Relaxed structures: In0.5625Ga0.4375Sb/In0.8125Al0.1875As on AlSb(001)

Each layer is strained to the substrate's lattice, and an alloy is one quasirandom cell.

Bulk In0.5625Ga0.4375Sb, strained in its (001) plane (7 Ga, 9 In and 16 Sb atoms), relaxed in r2SCAN+rVV10:
32
Lattice="8.7186 0 0 0 8.7186 0 0 0 13.0388" pbc="T T T"
Ga 4.405 4.402 0.869
In 8.688 4.393 0.862
In 4.396 8.683 0.869
In 8.677 8.67 0.869
Sb 2.272 4.457 2.417
Sb 6.461 4.362 2.529
Sb 2.177 8.611 2.555
Sb 6.536 0.003 2.666
In 2.192 2.225 4.098
Ga 6.523 2.233 4.11
Ga 2.194 6.48 4.093
Ga 6.525 6.491 4.101
Sb 8.718 6.441 5.6
Sb 4.359 6.455 5.621
Sb 4.457 2.27 5.73
Sb 8.617 2.278 5.707
Ga 4.393 4.401 7.274
Ga 8.681 4.398 7.273
In 4.395 8.686 7.285
In 8.675 8.684 7.286
Sb 2.18 4.365 8.735
Sb 2.188 0.007 8.944
Sb 6.535 4.457 8.852
Sb 6.521 8.618 9.058
In 6.514 2.238 10.573
In 2.208 2.252 10.568
In 2.204 6.478 10.564
Ga 6.516 6.475 10.565
Sb 8.618 6.519 12.129
Sb 0.004 2.182 12.249
Sb 4.462 6.437 12.226
Sb 4.361 2.286 12.346

A superlattice of the two layers (5 Al, 24 As, 11 Ga, 32 In and 24 Sb atoms), relaxed in r2SCAN:
96
Lattice="8.7186 0 0 0 8.7186 0 0 0 37.0328" pbc="T T T"
In 8.682 4.393 0.835
In 8.67 8.672 0.845
Ga 4.411 4.404 0.861
In 4.404 8.685 0.9
Sb 2.268 4.456 2.401
Sb 6.465 4.363 2.526
Sb 2.163 8.613 2.548
Sb 6.552 0.007 2.674
In 2.189 2.227 4.089
Ga 6.528 2.238 4.112
Ga 2.191 6.479 4.084
Ga 6.53 6.492 4.102
Sb 0.003 6.443 5.604
Sb 4.358 6.457 5.617
Sb 4.455 2.271 5.726
Sb 8.622 2.28 5.711
Ga 4.393 4.402 7.275
Ga 8.683 4.399 7.277
In 4.394 8.687 7.29
In 8.678 8.686 7.295
Sb 2.181 4.369 8.742
Sb 6.537 4.457 8.856
Sb 2.19 0.01 8.957
Sb 6.522 8.618 9.068
In 6.519 2.242 10.585
In 2.208 2.259 10.58
In 2.204 6.478 10.578
Ga 6.521 6.472 10.578
Sb 4.464 6.427 12.237
Sb 8.62 6.514 12.154
Sb 0.005 2.186 12.27
Sb 4.363 2.299 12.354
Ga 4.407 4.402 13.94
In 8.69 4.39 13.94
In 4.395 8.686 13.893
In 8.675 8.671 13.931
Sb 2.277 4.453 15.502
Sb 6.459 4.361 15.615
Sb 2.197 8.612 15.592
Sb 6.51 0.005 15.704
In 2.217 2.203 17.17
Ga 6.493 2.211 17.183
Ga 2.222 6.501 17.157
Ga 6.501 6.513 17.17
Sb 0.004 6.527 18.61
Sb 8.616 2.181 18.732
Sb 4.359 6.449 18.729
Sb 4.455 2.27 18.849
Al 4.393 4.403 20.427
In 8.683 4.401 20.401
In 4.392 8.676 20.407
In 8.676 8.669 20.413
As 2.275 4.366 21.743
As 6.441 4.485 21.869
As 2.186 8.714 21.858
As 6.519 8.596 21.982
In 2.22 2.215 23.298
In 6.5 2.212 23.304
In 2.216 6.505 23.31
Al 6.501 6.506 23.341
As 0.002 2.185 24.733
As 8.623 6.525 24.662
As 4.454 6.435 24.782
As 4.358 2.278 24.855
Al 4.375 4.372 26.204
In 8.703 4.373 26.197
In 4.372 8.699 26.213
In 8.7 8.697 26.204
As 2.281 4.368 27.571
As 6.436 4.356 27.599
As 6.529 0.001 27.723
As 2.186 8.713 27.693
In 2.218 6.5 29.144
In 2.219 2.221 29.153
In 6.502 2.22 29.162
In 6.499 6.498 29.154
As 8.713 2.188 30.615
As 0.001 6.528 30.587
As 4.368 2.283 30.731
As 4.355 6.435 30.704
Al 4.372 4.375 32.101
In 8.699 4.373 32.099
In 4.373 8.704 32.102
In 8.697 8.701 32.103
As 2.282 4.358 33.454
As 6.431 4.452 33.526
As 2.189 0.005 33.569
As 6.52 8.624 33.64
In 2.224 2.219 35.011
In 6.5 2.214 34.999
In 2.22 6.504 34.997
Al 6.503 6.503 34.961
As 8.598 6.524 36.305
As 8.716 2.182 36.435
As 4.486 6.453 36.442
As 4.369 2.274 36.573
